Relaxed structures: R-3m SmSI(0001) on P42/mnm TiO2(101)

4 cells of SmSI(0001) on 3 of TiO2(101), with [1-210] along [010]; the film is strained by +3.7% and +0.7% in the plane and −1.5% along its normal. The learned potential PET-MAD placed the film on the substrate, for up to three pairs of terminations. DFT then relaxed up to 6 Å on each side of the interface, with the rest of the substrate held and the rest of the film rigid, and the same atoms of each slab alone.

The strained slab of R-3m SmSI(0001) alone (16 I, 16 S and 16 Sm atoms), relaxed in r2SCAN+rVV10:
48
Lattice="4.5875 0 0 0 16.3744 0 0 0 32" pbc="T T F"
I 1.135 3.747 6.927
I 3.429 7.84 6.927
I 1.135 11.934 6.927
I 3.429 16.027 6.927
Sm 3.429 2.398 8.884
Sm 1.135 6.491 8.884
Sm 3.429 10.585 8.884
Sm 1.135 14.678 8.884
S 1.135 1.006 9.587
S 3.429 5.099 9.587
S 1.135 9.193 9.587
S 3.429 13.287 9.587
S 3.429 2.444 11.659
S 1.136 6.537 11.659
S 3.429 10.631 11.659
S 1.136 14.725 11.659
Sm 1.137 1.055 12.373
Sm 3.431 5.149 12.373
Sm 1.137 9.242 12.373
Sm 3.431 13.336 12.373
I 1.135 3.809 14.344
I 3.429 7.902 14.344
I 1.135 11.996 14.344
I 3.429 16.09 14.344
I 3.429 2.39 17.658
I 1.135 6.484 17.658
I 3.429 10.577 17.658
I 1.135 14.671 17.658
Sm 1.135 1.049 19.627
Sm 3.429 5.142 19.627
Sm 1.135 9.236 19.627
Sm 3.429 13.33 19.627
S 1.136 3.754 20.342
S 3.43 7.848 20.342
S 1.136 11.941 20.342
S 3.43 16.035 20.342
S 1.135 1.099 22.357
S 3.429 5.193 22.357
S 1.135 9.286 22.357
S 3.429 13.38 22.357
Sm 1.135 3.803 23.029
Sm 3.429 7.896 23.029
Sm 1.135 11.99 23.029
Sm 3.429 16.083 23.029
I 3.427 2.471 24.927
I 1.133 6.565 24.927
I 3.427 10.658 24.927
I 1.133 14.752 24.927
